Relaxed point defects in MoSi (P4/nmm)

Each is one defect in a periodic cell, named by the atoms that it adds and removes. Nearby atoms may have rearranged, and its site needn't be the most stable one. Unless it was free, the lattice is the bulk crystal's, which may come from another functional.

Ge in place of one Si atom (GeMo32Si31), relaxed in r2SCAN:
64
Lattice="6.3619 6.3619 -5.5029 6.3619 -6.3619 -5.5029 -6.3619 -6.3619 -5.5029" pbc="T T T"
Si 3.976 -5.567 -13.066
Si 7.157 -2.385 -13.066
Mo 2.384 -7.158 -11.818
Mo 2.384 -3.976 -11.818
Mo 5.551 -3.96 -11.808
Mo 0.795 -8.748 -10.193
Mo 0.795 -5.567 -10.194
Mo 3.974 -5.567 -10.192
Mo 0.795 -2.385 -10.193
Mo 3.978 -2.388 -10.196
Mo 7.157 -2.383 -10.192
Mo 0.795 0.795 -10.208
Mo 3.976 0.795 -10.193
Mo 7.157 0.795 -10.194
Mo 10.339 0.795 -10.193
Si -0.813 -10.32 -8.954
Si -0.813 -0.813 -8.954
Si 2.404 -0.813 -8.954
Si -0.794 -7.156 -8.943
Si 2.385 -7.156 -8.943
Si -0.794 -3.977 -8.943
Si 2.385 -3.977 -8.943
Si 5.568 -3.977 -8.943
Si 5.567 -0.794 -8.943
Si 8.747 -0.794 -8.943
Si -2.391 -8.742 -7.565
Si -2.385 -5.567 -7.566
Si 0.795 -5.567 -7.565
Si 3.976 -5.567 -7.566
Si -2.391 -2.391 -7.565
Si 0.795 -2.386 -7.563
Si 3.981 -2.391 -7.565
Si 7.157 -2.385 -7.566
Ge 0.795 0.795 -7.562
Si 3.977 0.795 -7.563
Si 7.157 0.795 -7.565
Mo -3.978 -7.156 -6.316
Mo -0.796 -7.155 -6.315
Mo 2.386 -7.155 -6.315
Mo -3.978 -3.978 -6.316
Mo -0.796 -3.978 -6.315
Mo 2.386 -3.978 -6.315
Mo 5.568 -3.978 -6.316
Mo -0.811 -0.811 -6.305
Mo 2.402 -0.811 -6.305
Mo 5.569 -0.796 -6.315
Mo 2.402 2.402 -6.305
Mo 5.569 2.386 -6.315
Mo -2.384 -2.384 -4.693
Mo 0.795 -2.388 -4.689
Mo 3.974 -2.384 -4.693
Mo 0.795 0.795 -4.687
Mo 3.979 0.795 -4.689
Mo 3.974 3.974 -4.693
Si -3.958 -3.958 -3.451
Si -0.795 -3.977 -3.44
Si 2.385 -3.977 -3.44
Si -0.794 -0.794 -3.44
Si 2.385 -0.794 -3.44
Si 2.385 2.385 -3.44
Si -2.38 -2.38 -2.063
Si 0.795 -2.386 -2.063
Si 0.795 0.795 -2.066
Mo -0.794 -0.794 -0.813
